Relaxed structures: Fm-3m NbC(100) on Fm-3m PbSe(100)

2 cells of NbC(100) on 1 of PbSe(100), with [010] along [011]; the film is strained by −2.9% and −2.9% in the plane and +0.8% along its normal. The learned potential PET-MAD placed the film on the substrate, for up to three pairs of terminations. DFT then relaxed up to 6 Å on each side of the interface, with the rest of the substrate held and the rest of the film rigid, and the same atoms of each slab alone.

The strained slab of Fm-3m NbC(100) alone (12 C and 12 Nb atoms), relaxed in r2SCAN+rVV10:
24
Lattice="4.3452 0 0 0 4.3452 0 0 0 25.6" pbc="T T F"
C 2.179 0.214 7.05
C 0.007 2.387 7.05
Nb 0.007 0.215 7.264
Nb 2.179 2.387 7.264
C 0.007 0.214 9.361
Nb 2.179 0.214 9.433
Nb 0.007 2.387 9.433
C 2.179 2.387 9.361
Nb 0.007 0.215 11.613
Nb 2.179 2.387 11.613
C 2.179 0.214 11.684
C 0.007 2.387 11.684
C 0.007 0.214 13.94
Nb 2.179 0.214 13.94
Nb 0.007 2.387 13.94
C 2.179 2.387 13.94
Nb 0.003 0.214 16.148
Nb 2.176 2.387 16.148
C 2.176 0.214 16.212
C 0.003 2.387 16.212
Nb 2.178 0.216 18.305
Nb 0.006 2.389 18.305
C 0.006 0.215 18.55
C 2.179 2.388 18.55
